Relaxed structures: amorphous SiO2/HfO2 with an oxide layer of 50% Ti and 50% Y

Each slab has the added oxide between SiO2 below and HfO2 above. Learned potentials melted, quenched and relaxed it. DFT then relaxed only its middle, for up to 12 steps.

A slab (Hf24O110Si24Ti4Y4), relaxed in r2SCAN:
166
Lattice="10.5 0 0 0 10.5 0 0 0 29" pbc="T T F"
O 6.755 5.609 5.435
O 3.919 6.022 5.425
O 9.316 6.219 5.442
O 10.026 8.776 5.441
O 8.464 3.611 5.609
O 1.366 6.71 5.608
O 8.96 0.891 5.824
Si 8.218 5.173 6.008
Si 10.4 7.28 6.009
O 2.693 2.35 6.122
Si 5.292 5.45 6.109
O 5.055 3.831 6.176
O 0.951 0.298 6.289
Si 9.948 10.167 6.292
Si 8.991 2.382 6.528
Si 2.692 6.386 6.459
O 4.995 1.237 6.816
Si 4.161 2.634 6.794
O 0.071 2.704 6.801
Si 1.38 1.749 6.887
O 3.12 7.67 7.353
O 5.299 9.043 7.428
O 5.401 6.365 7.475
O 2.547 5.173 7.553
O 8.339 5.241 7.627
O 10.437 7.407 7.64
O 9.418 9.768 7.79
Si 5.199 0.071 7.943
O 8.08 2.36 7.882
Si 4.609 7.704 8.011
O 3.86 3.095 8.316
O 1.715 1.569 8.451
Si 9.597 8.398 8.64
O 6.625 0.3 8.65
O 3.906 0.121 8.921
Si 3.162 4.442 8.88
O 8.208 7.57 8.909
Si 7.446 1.568 9.15
Si 8.342 5.941 9.068
O 4.453 7.762 9.628
Si 1.564 2.332 9.844
O 4.185 5.276 9.81
O 2.064 3.874 9.903
O 7.078 5.448 9.919
O 9.684 5.576 9.948
O 10.497 2.587 10.034
O 6.5 2.553 10.063
O 10.178 8.893 10.054
O 8.532 0.936 10.172
Si 3.219 10.444 10.392
O 2.158 9.194 10.515
O 2.425 1.334 10.809
Si 4.33 6.587 10.76
Si 9.471 1.905 11.057
Si 0.786 8.665 11.208
Si 6.94 5.759 11.503
Si 9.963 5.869 11.543
O 4.358 10.159 11.49
Si 6.851 2.947 11.606
O 5.718 6.821 11.642
O 0.533 7.105 11.589
O 8.48 3.082 11.651
O 3.163 6.507 11.88
O 6.326 4.395 12.137
O 8.407 6.167 12.085
O 10.319 1.338 12.241
O 0.269 4.854 12.525
O 6.282 1.903 12.68
O 0.654 9.36 12.67
Ti 2.286 5.658 13.335
Hf 4.923 9.628 13.275
O 6.867 9.867 13.415
Y 0.364 2.858 13.621
O 2.434 3.898 13.768
O 2.953 9.214 13.942
Si 1.447 9.843 13.989
O 1.232 0.879 14.375
Hf 7.026 1.25 14.391
O 8.819 2.001 14.445
O 8.827 7.74 14.373
O 3.787 5.864 14.518
O 1.362 6.721 14.594
O 5.427 8.173 14.636
O 4.819 0.572 14.746
Ti 7.313 8.541 14.998
Y 4.133 3.911 15.314
O 0.741 9.217 15.4
O 6.178 2.72 15.62
Hf 10.267 7.372 15.625
Y 3.494 7.7 15.609
O 7.872 10.152 15.63
Y 9.842 0.732 15.806
O 0.455 2.882 15.983
Si 4.024 0.767 16.15
O 3.115 2.11 16.165
O 7.433 7.403 16.552
O 3.114 10.007 16.609
O 10.435 5.857 16.98
O 2.593 4.468 17.236
Ti 1.546 2.788 17.323
O 5.146 0.983 17.357
O 8.276 1.436 17.411
O 5.219 4.422 17.431
O 4.841 7.349 17.405
O 10.069 8.526 17.402
Hf 6.696 2.656 17.566
O 7.774 4.377 17.644
O 2.14 7.545 17.576
O 0.552 0.936 17.778
Hf 6.561 6.132 17.789
Hf 1.405 9.491 17.805
Ti 1.387 5.764 18.106
O 0.595 3.834 18.632
O 2.996 2.402 18.946
Hf 4.007 4.183 19.048
Hf 9.28 0.837 19.08
Hf 9.251 4.558 19.068
O 8.123 6.392 19.129
Hf 3.986 7.74 19.134
Hf 4.264 0.658 19.183
Hf 9.195 8.104 19.179
O 2.885 9.621 19.184
O 8.156 9.737 19.279
O 2.933 5.92 19.374
O 5.591 2.6 19.453
O 8.721 2.702 19.57
O 0.217 6.236 19.557
O 5.495 6.175 19.577
O 5.37 9.546 19.604
O 0.265 9.589 19.581
O 4.395 0.894 21.213
O 9.646 0.9 21.21
O 4.399 4.395 21.213
O 9.649 4.401 21.212
O 4.401 7.9 21.216
O 9.652 7.893 21.213
O 1.67 0.894 21.406
O 6.92 0.896 21.41
O 1.674 4.395 21.408
O 6.924 4.396 21.407
O 1.679 7.894 21.407
O 6.926 7.893 21.409
Hf 0.556 2.645 21.694
Hf 5.806 2.646 21.697
Hf 0.558 6.146 21.697
Hf 5.81 6.145 21.697
Hf 0.559 9.643 21.693
Hf 5.807 9.644 21.698
Hf 3.141 0.893 22.795
Hf 8.391 0.895 22.795
Hf 3.141 4.393 22.797
Hf 8.393 4.395 22.796
Hf 3.145 7.894 22.798
Hf 8.395 7.894 22.797
O 1.992 2.642 23.223
O 4.433 2.644 23.165
O 7.243 2.647 23.224
O 9.683 2.647 23.163
O 1.995 6.145 23.227
O 4.436 6.142 23.166
O 7.246 6.144 23.226
O 9.687 6.145 23.169
O 1.994 9.643 23.222
O 4.436 9.646 23.171
O 7.245 9.643 23.223
O 9.685 9.647 23.161

A slab (Hf24O110Si24Ti4Y4), relaxed in r2SCAN:
166
Lattice="10.5 0 0 0 10.5 0 0 0 29" pbc="T T F"
O 10.09 9.16 5.128
O 9.346 1.275 5.212
O 10.116 6.56 5.197
O 9.196 4.045 5.343
O 2.081 8.043 5.437
Si 0.441 7.893 5.709
O 7.469 5.895 5.878
Si 9.2 10.285 5.903
Si 9.087 5.543 5.988
O 4.703 9.292 6.027
O 7.614 9.796 6
Si 9.341 2.633 6.132
O 5.853 1.203 6.194
O 4.55 5.86 6.184
Si 3.198 8.731 6.509
Si 6.062 10.117 6.539
O 5.995 3.833 6.655
Si 6.083 5.442 6.651
O 0.166 2.857 7.034
Si 6.465 2.39 7.137
O 8.076 2.392 7.112
O 2.293 9.936 7.103
O 10.027 10.475 7.309
Si 3.392 6.002 7.385
O 0.282 7.858 7.35
O 1.754 5.787 7.452
O 9.614 5.577 7.565
O 3.493 7.612 7.662
Si 1.002 10.329 8.003
O 6.267 6.156 8.094
Si 0.398 6.431 8.161
O 6.15 9.936 8.155
O 3.85 4.76 8.355
O 1.461 1.271 8.584
Si 0.568 2.601 8.576
O 6.029 2.026 8.654
O 1.459 3.784 9.2
Si 6.371 0.58 9.314
O 0.92 9.422 9.339
O 9.734 2.426 9.43
Si 2.85 4.448 9.648
Si 6.603 5.781 9.696
O 0.158 6.838 9.673
O 7.902 0.592 9.866
O 7.502 4.457 10.039
O 7.465 7.001 10.288
Si 0.217 8.378 10.294
O 2.459 5.843 10.41
O 5.338 0.322 10.507
Si 9.053 1.508 10.552
O 5.287 5.576 10.677
O 9.234 8.785 10.703
O 3.609 3.565 10.759
O 10.203 0.714 11.383
Si 7.973 8.027 11.406
O 1.224 8.001 11.524
O 8.436 2.505 11.649
Si 7.506 3.817 11.58
Si 4.786 4.305 11.61
Si 1.517 6.363 11.624
O 6.743 8.995 11.718
O 5.986 3.274 11.811
Si 5.431 9.938 11.849
O 0.331 5.466 12.131
O 4.062 9.156 12.113
O 7.898 4.797 12.764
O 8.594 7.579 12.854
O 2.5 6.579 12.95
O 5.775 0.389 13.124
O 4.264 4.735 13.089
Ti 10.47 0.716 13.199
Y 2.729 8.719 13.601
O 0.545 9.555 13.708
Y 9.534 5.561 13.823
O 8.898 0.54 14.021
O 0.982 1.989 14.014
Si 3.139 5.464 13.989
Hf 8.973 8.93 14.415
O 2.01 4.549 14.61
Si 5.77 10.324 14.641
O 7.007 9.281 14.902
O 4.218 9.8 14.924
O 3.75 6.588 15.027
O 9.614 7.247 15.334
Ti 0.98 3.08 15.472
O 5.935 1.004 15.745
O 10.035 4.331 15.655
Y 8.286 0.983 16.252
O 9.485 9.603 16.274
O 2.524 2.708 16.541
Y 3.759 0.802 16.584
O 10.288 2.158 16.641
Ti 3.539 7.065 16.82
O 2.59 8.601 16.869
Hf 9.828 7.884 17.295
O 2.486 5.847 17.626
O 7.853 2.527 17.747
Hf 9.651 3.882 17.733
O 10.227 5.985 17.814
O 5.064 7.467 17.76
O 4.689 2.311 18.039
O 1.604 0.288 18.111
O 7.655 10.433 18.106
O 4.758 4.865 18.198
O 7.856 4.955 18.162
Hf 3.012 3.736 18.276
O 8.138 7.804 18.329
O 4.522 10.112 18.281
Hf 6.329 3.61 18.572
O 1.023 3.979 18.594
Hf 6.319 8.968 18.613
Ti 2.281 9.139 18.738
O 0.687 8.122 18.831
O 9.724 2.413 19.445
Hf 1.138 6.052 19.407
O 3.027 7.595 19.585
Hf 8.151 1.111 19.673
Hf 0.935 1.324 19.727
O 2.819 2.283 19.74
Hf 7.988 6.248 19.69
Hf 4.595 6.341 19.686
Hf 4.555 1.069 19.758
O 6.365 2.237 20.001
O 6.277 7.519 20.016
O 2.902 5.036 20.126
O 6.356 4.984 20.188
O 9.799 5.398 20.212
O 6.276 10.219 20.216
O 2.797 10.259 20.236
O 9.851 10.484 20.177
O 1.072 0.99 21.831
O 4.584 0.985 21.836
O 8.084 0.989 21.833
O 1.067 6.237 21.829
O 4.583 6.234 21.831
O 8.071 6.24 21.832
O 1.073 3.714 22.022
O 4.575 3.708 22.02
O 8.073 3.713 22.024
O 1.078 8.964 22.018
O 4.58 8.961 22.023
O 8.079 8.962 22.029
Hf 2.824 4.827 22.31
Hf 6.324 4.831 22.314
Hf 9.822 4.832 22.313
Hf 2.829 10.08 22.315
Hf 6.331 10.08 22.318
Hf 9.829 10.084 22.316
Hf 1.073 2.247 23.414
Hf 4.576 2.247 23.415
Hf 8.076 2.246 23.415
Hf 1.075 7.497 23.409
Hf 4.578 7.494 23.412
Hf 8.077 7.494 23.416
O 2.826 0.955 23.782
O 6.332 0.956 23.787
O 9.829 0.956 23.789
O 2.825 3.396 23.84
O 6.322 3.397 23.844
O 9.823 3.398 23.842
O 2.825 6.205 23.774
O 6.326 6.205 23.788
O 9.822 6.206 23.784
O 2.826 8.644 23.84
O 6.326 8.646 23.846
O 9.831 8.647 23.842

A slab (Hf24O110Si24Ti4Y4), relaxed in r2SCAN:
166
Lattice="10.5 0 0 0 10.5 0 0 0 29" pbc="T T F"
O 8.869 8.301 5.198
O 10.175 5.834 5.319
O 6.502 7.397 5.445
O 6.655 10.052 5.448
O 0.759 0.532 5.455
O 0.396 3.266 5.501
O 6.299 2.237 5.584
O 8.28 4 5.599
O 0.887 8.255 5.76
Si 7.415 8.677 5.842
Si 10.03 7.358 5.886
Si 9.808 4.388 5.994
O 5.803 4.938 5.997
Si 6.811 3.659 6.191
Si 0.844 1.93 6.306
Si 6.358 0.833 6.429
Si 0.954 9.727 6.441
Si 6.037 6.415 6.64
O 2.39 1.992 6.869
O 4.859 0.7 7.145
O 2.43 9.941 7.109
O 7.738 0.859 7.328
O 4.779 7.23 7.282
O 9.678 7.114 7.449
O 10.222 1.77 7.505
O 7.6 8.695 7.484
O 10.159 9.803 7.463
Si 3.263 0.778 7.579
O 9.866 4.404 7.608
O 6.827 3.411 7.787
O 7.197 6.24 7.799
Si 9.21 0.554 7.975
Si 8.287 7.394 8.217
O 1.622 3.836 8.259
O 2.878 5.903 8.349
O 4.265 3.652 8.606
Si 3.914 7.117 8.625
Si 0.221 4.306 8.922
Si 5.837 3.414 9.05
Si 2.916 4.424 8.961
O 3.162 0.921 9.186
O 3.026 8.366 9.152
O 8.898 0.306 9.559
O 0.158 5.743 9.643
O 5.925 1.941 9.717
O 8.632 7.456 9.764
O 4.915 6.805 9.885
O 0.115 3.281 10.175
O 6.357 4.432 10.2
Si 10.042 6.995 10.441
O 0.684 8.12 10.41
O 2.609 4.29 10.565
Si 2.255 8.356 10.595
Si 3.002 0.721 10.769
Si 8.627 0.137 11.176
Si 1.401 3.389 11.201
O 2.336 9.839 11.222
Si 5.816 1.553 11.277
O 2.02 1.851 11.393
O 4.428 0.774 11.527
Si 4.63 6.937 11.502
O 7.03 0.561 11.644
O 3.015 7.291 11.568
Si 6.166 4.42 11.824
O 9.729 6.58 11.949
O 8.589 9.183 11.859
O 9.588 1.115 11.966
O 5.753 2.886 12.208
O 4.968 5.471 12.18
O 5.48 8.025 12.292
O 7.519 4.773 12.616
O 0.919 3.703 12.671
Ti 8.844 5.859 13.296
Y 7.032 9.066 13.3
Y 0.457 1.752 13.36
O 7.981 7.151 14.288
O 10.121 5.404 14.425
O 1.84 1.489 15.115
O 9.697 2.017 15.129
O 7.774 10.258 15.113
O 5.066 0.047 15.419
O 4.733 3.913 15.558
O 2.203 6.225 15.581
Y 4.382 6.188 15.806
O 6.017 7.812 15.784
Y 3.87 1.842 15.854
O 7.051 2.69 15.905
Ti 0.498 5.951 15.932
Ti 8.201 1.224 15.982
Ti 7.647 6.976 16.207
O 9.861 7.474 16.218
O 6.599 5.331 16.321
Si 6.053 3.787 16.529
Hf 0.677 2.256 16.569
O 10.266 4.245 16.627
O 2.428 3.346 16.863
Hf 5.877 9.649 16.918
O 9.697 0.655 17.222
O 7.798 8.513 17.365
Hf 9.782 9.096 17.46
O 4.252 8.502 17.636
O 7.249 0.616 17.651
O 4.404 0.631 17.879
O 1.655 0.908 17.885
O 4.127 5.819 17.933
O 1.204 8.69 17.94
O 5.447 3.178 17.964
O 8.256 6.151 17.97
O 0.973 5.94 18.065
Hf 2.562 4.598 18.409
Hf 2.873 9.749 18.409
Hf 9.562 4.684 18.482
O 8.33 3.183 18.828
O 0.624 3.368 18.835
Hf 8.14 1.363 19.339
O 9.635 8.38 19.341
Hf 4.689 1.921 19.418
O 6.166 8.459 19.385
Hf 4.579 7.161 19.493
Hf 1.041 7.305 19.598
Hf 7.781 7.339 19.569
Hf 1.293 1.766 19.686
O 3.037 3.083 19.651
O 2.858 8.373 19.865
O 9.963 0.788 20.03
O 2.982 0.561 20.067
O 6.329 0.95 20.102
O 2.699 5.888 20.082
O 9.882 5.886 20.108
O 6.277 6.006 20.071
O 1.093 1.88 21.71
O 4.597 1.876 21.709
O 8.101 1.879 21.714
O 1.097 7.131 21.722
O 4.599 7.126 21.719
O 8.104 7.128 21.718
O 1.1 4.604 21.918
O 4.597 4.6 21.908
O 8.102 4.603 21.913
O 4.602 9.849 21.904
O 1.101 9.851 21.91
O 8.105 9.851 21.907
Hf 2.852 0.466 22.189
Hf 6.353 0.467 22.193
Hf 9.852 0.47 22.196
Hf 2.85 5.718 22.205
Hf 6.349 5.717 22.199
Hf 9.851 5.72 22.206
Hf 1.099 3.128 23.3
Hf 4.598 3.128 23.295
Hf 8.099 3.131 23.3
Hf 1.102 8.384 23.305
Hf 4.603 8.382 23.299
Hf 8.104 8.383 23.3
O 2.847 1.835 23.661
O 6.349 1.835 23.666
O 9.849 1.838 23.67
O 2.851 4.277 23.733
O 6.346 4.277 23.723
O 9.849 4.279 23.732
O 2.852 7.089 23.676
O 6.354 7.087 23.67
O 9.851 7.09 23.68
O 2.854 9.532 23.723
O 6.353 9.529 23.721
O 9.853 9.534 23.728

A slab (Hf24O110Si24Ti4Y4), relaxed in r2SCAN:
166
Lattice="10.5 0 0 0 10.5 0 0 0 29" pbc="T T F"
O 4.819 0.511 5.319
O 2.461 5.691 5.483
O 5.513 8.206 5.471
O 2.208 0.648 5.647
O 7.657 6.452 5.624
O 1.726 8.403 5.586
O 7.354 10.024 5.587
O 10.147 10.12 5.559
O 3.628 3.132 5.673
O 5.112 5.533 5.66
O 10.402 6.494 5.853
Si 5.764 9.775 5.915
Si 3.611 1.467 5.996
Si 3.704 4.766 6.086
Si 6.106 6.777 6.063
Si 1.471 6.856 6.121
Si 1.202 9.896 6.066
Si 8.765 9.824 6.404
Si 8.962 6.721 6.595
O 8.879 8.307 7
O 5.441 9.821 7.521
O 8.666 0.412 7.593
O 3.866 1.414 7.596
O 8.414 3.063 7.741
O 3.632 4.993 7.706
O 1.766 6.825 7.73
O 6.324 6.992 7.668
O 1.096 9.805 7.67
O 8.94 5.704 7.875
Si 5.03 0.634 8.413
Si 7.987 1.631 8.39
O 6.371 1.542 8.463
Si 3.048 6.274 8.551
Si 8.961 4.293 8.671
O 4.09 7.516 8.749
O 0.813 1.496 8.895
O 0.04 3.918 9.032
Si 5.67 7.31 9.111
Si 0.909 10.393 9.168
O 8.857 1.785 9.788
Si 10.379 2.436 9.784
O 4.539 0.353 9.888
O 2.525 5.7 9.94
O 8.006 4.346 9.966
O 6.109 8.586 10.002
O 10.267 9.72 10.026
O 6.019 6.037 10.085
O 2.091 10.47 10.411
O 3.094 2.571 10.659
Si 3.349 0.952 10.786
Si 7.225 5.358 10.934
O 0.231 2.351 11.398
Si 2.268 5.652 11.504
O 8.413 6.314 11.504
Si 5.824 8.896 11.59
O 0.913 4.836 11.851
O 4.245 8.649 12.006
O 2.085 7.15 12.064
Y 0.157 10.06 12.107
O 6.342 10.312 12.051
O 6.599 4.591 12.234
O 3.495 4.873 12.228
O 3.809 1.034 12.337
Ti 3.492 3.045 12.436
O 6.603 7.781 12.476
Si 0.558 3.447 12.579
Si 8.155 7.379 12.691
O 9.245 8.558 12.759
Si 2.967 8.211 12.898
O 1.981 9.439 13.285
O 1.883 2.874 13.386
O 9.804 3.675 13.541
O 9.575 0.531 13.729
Y 5.581 0.78 13.761
O 7.326 2.298 13.767
O 4.813 3.002 13.819
Ti 6.429 4.026 13.925
O 8.217 6.893 14.236
O 3.389 7.595 14.367
Si 8.415 1.303 14.52
O 5.616 5.415 14.934
O 7.438 0.142 15.093
O 3.876 0.792 15.119
Si 9.35 3.79 15.107
Y 8.935 8.889 15.073
O 7.88 4.503 15.174
Ti 3.931 6.059 15.418
O 3.022 4.566 15.451
O 9.153 2.249 15.629
Y 2.441 9.625 15.589
Hf 2.923 2.47 15.732
O 6.203 7.901 15.786
O 0.399 8.624 15.846
O 1.407 1.106 15.908
Ti 7.266 6.467 15.925
O 10.456 4.508 15.971
O 8.737 7.283 16.824
O 3.824 6.816 17.079
O 4.15 2.356 17.294
O 4.229 9.794 17.447
O 6.848 2.503 17.544
O 1.771 2.94 17.549
O 6.491 6.239 17.664
O 1.65 9.692 17.712
O 6.75 9.774 17.716
Hf 0.555 1.07 17.756
O 1.184 6.313 17.795
Hf 0.202 8.124 17.842
Hf 5.464 8.108 17.758
Hf 5.6 1.004 17.947
Hf 0.368 4.425 17.923
O 9.598 10.146 17.954
O 9.824 2.503 18.449
O 9.063 4.846 18.585
Hf 3.139 2.898 19.14
Hf 7.938 2.995 19.067
O 3.977 4.659 19.078
Hf 2.87 6.307 19.086
Hf 7.865 6.32 19.142
Hf 8.085 9.653 19.19
Hf 3.016 9.763 19.198
O 9.254 7.918 19.293
O 4.083 7.98 19.328
O 1.621 1.054 19.51
O 4.259 1.055 19.467
O 7.07 1.038 19.611
O 1.521 4.497 19.641
O 1.543 8.116 19.615
O 6.714 8.078 19.58
O 6.862 4.579 19.728
O 2.744 2.807 21.265
O 7.996 2.808 21.283
O 2.739 6.306 21.265
O 7.991 6.311 21.282
O 2.745 9.82 21.266
O 8 9.817 21.284
O 0.214 2.808 21.47
O 5.47 2.81 21.475
O 0.211 6.307 21.466
O 5.466 6.311 21.469
O 0.217 9.809 21.471
O 5.471 9.812 21.474
Hf 1.327 4.558 21.749
Hf 1.326 8.058 21.748
Hf 1.331 1.06 21.752
Hf 6.585 1.061 21.769
Hf 6.581 4.56 21.765
Hf 6.581 8.061 21.766
Hf 3.991 2.809 22.856
Hf 9.248 2.805 22.866
Hf 3.989 6.309 22.854
Hf 9.245 6.306 22.865
Hf 3.993 9.813 22.854
Hf 9.25 9.808 22.866
O 2.7 1.064 23.227
O 7.954 1.06 23.245
O 2.696 4.561 23.222
O 7.95 4.559 23.239
O 2.697 8.062 23.217
O 7.951 8.06 23.239
O 5.14 1.06 23.288
O 10.397 1.057 23.286
O 5.136 4.562 23.283
O 10.393 4.556 23.284
O 5.136 8.06 23.285
O 10.393 8.054 23.281

A slab (Hf24O110Si24Ti4Y4), relaxed in r2SCAN:
166
Lattice="10.5 0 0 0 10.5 0 0 0 29" pbc="T T F"
O 3.666 2.724 5.33
O 3.032 5.545 5.253
O 1.016 7.548 5.287
O 10.329 9.98 5.478
O 8.821 7.913 5.554
O 4.324 0.111 5.714
O 6.169 8.656 5.678
O 1.853 0.997 5.861
O 6.963 6.157 5.918
Si 2.386 6.914 5.935
O 3.54 8.05 5.916
O 9.912 2.078 5.974
Si 3.625 4.202 6.019
Si 10.304 8.427 5.956
Si 3.38 1.358 6.181
Si 7.364 7.682 6.222
Si 0.332 0.782 6.297
Si 4.714 9.126 6.259
O 7.902 3.769 6.406
O 5.187 4.408 6.387
O 10.488 4.592 6.698
Si 9.413 3.357 6.842
Si 6.7 4.818 6.764
O 2.556 3.998 7.243
O 1.871 6.428 7.419
O 10.494 8.426 7.587
Si 1.29 4.928 7.655
O 3.558 1.579 7.788
O 7.48 7.823 7.821
O 0.295 0.471 7.9
O 4.841 9.188 7.86
O 9.469 2.91 8.402
O 6.757 5.049 8.375
Si 10.331 9.633 8.676
O 4.723 3.605 9.002
Si 4.033 2.079 9.212
O 0.976 4.753 9.208
Si 7.688 8.39 9.322
O 8.883 9.482 9.33
Si 5.014 9.669 9.391
Si 6.165 4.088 9.506
O 4.894 0.767 9.673
O 7.152 2.824 9.667
Si 8.754 3.149 9.859
O 6.482 9.273 9.876
O 0.935 9.535 9.86
O 4.024 8.697 10.203
O 2.89 2.342 10.307
O 8.77 4.729 10.314
O 7.858 7.165 10.36
Ti 1.233 5.688 10.759
O 0.313 7.25 10.848
O 6.212 5.029 10.879
O 9.24 2.294 11.133
Si 7.762 5.738 11.078
O 3.081 6.269 11.086
Si 0.868 8.708 11.251
Si 3.605 7.814 11.48
Si 2.782 2.071 11.912
O 0.553 4.794 12.026
O 2.298 8.59 12.014
O 1.416 1.253 12.146
O 10.481 9.477 12.336
O 4.11 1.239 12.362
O 7.144 1.638 12.628
O 4.747 7.544 12.583
Si 8.694 2.139 12.696
O 2.779 3.486 12.697
Y 4.35 5.125 12.713
O 7.926 5.819 12.658
Si 0.497 0.31 13.103
O 9.608 1.033 13.418
Ti 5.525 1.538 13.453
O 8.948 3.43 13.628
O 5.332 3.374 13.797
Y 1.014 4.293 14.041
O 2.615 5.874 14.147
Si 8.395 6.107 14.201
O 8.097 7.692 14.342
O 1.33 0.077 14.445
O 5.556 0.051 14.539
Y 5.687 8.283 14.58
O 9.841 5.587 14.725
O 5.121 5.941 14.686
O 7.504 5.204 15.263
Si 3.609 6.125 15.408
O 8.109 10.274 15.544
Ti 8.891 3.755 15.604
O 0.075 3.056 15.736
Hf 5.743 4.086 15.724
O 7.369 2.733 15.807
Ti 8.611 8.718 15.963
O 3.763 7.609 16.05
O 4.746 2.296 16.212
O 3.59 4.744 16.246
O 10.479 8.685 16.267
Hf 1.005 0.141 16.384
O 6.818 8.007 16.435
Y 6.463 0.869 16.57
O 1.979 1.726 17.208
O 9.941 0.759 17.402
O 9.093 3.971 17.634
Hf 3.542 3.048 17.708
O 5.539 4.238 17.746
O 1.945 9.465 17.659
O 5.293 9.684 17.797
Hf 0.186 2.675 18.023
O 1.723 4.079 18.009
O 8.701 8.804 17.994
Hf 3.606 8.452 18.166
Hf 0.305 8.197 18.303
Hf 6.795 8.101 18.425
O 7.139 0.985 18.676
O 4.998 7.042 18.715
O 2.142 7.141 18.703
O 10.271 6.379 18.928
O 4.287 1.823 19.041
O 7.394 6.345 19.084
Hf 8.938 0.185 19.38
Hf 8.822 4.967 19.425
Hf 5.547 5.215 19.449
Hf 1.688 5.365 19.511
Hf 5.349 0.307 19.588
O 10.008 1.756 19.637
O 3.608 4.486 19.756
O 10.44 9.29 19.88
O 3.847 9.373 19.917
O 7.114 4.013 20.024
O 0.121 4.117 19.983
O 7.037 9.348 20.005
O 1.852 0.069 21.621
O 5.359 0.071 21.616
O 8.862 0.065 21.625
O 1.849 5.317 21.621
O 5.358 5.316 21.617
O 8.854 5.315 21.621
O 1.853 2.792 21.809
O 5.356 2.795 21.81
O 8.853 2.788 21.81
O 1.857 8.044 21.812
O 5.361 8.046 21.8
O 8.863 8.041 21.812
Hf 0.102 3.911 22.102
Hf 3.603 3.912 22.102
Hf 7.107 3.913 22.104
Hf 0.11 9.164 22.11
Hf 3.61 9.164 22.099
Hf 7.113 9.164 22.099
Hf 1.855 1.328 23.201
Hf 5.357 1.329 23.199
Hf 8.855 1.327 23.205
Hf 1.854 6.578 23.201
Hf 5.357 6.581 23.194
Hf 8.856 6.576 23.203
O 0.11 0.039 23.581
O 3.611 0.04 23.566
O 7.107 0.04 23.568
O 0.103 2.479 23.63
O 3.604 2.48 23.63
O 7.105 2.481 23.634
O 0.104 5.287 23.573
O 3.604 5.292 23.567
O 7.107 5.29 23.573
O 0.107 7.729 23.637
O 3.61 7.731 23.624
O 7.105 7.731 23.624
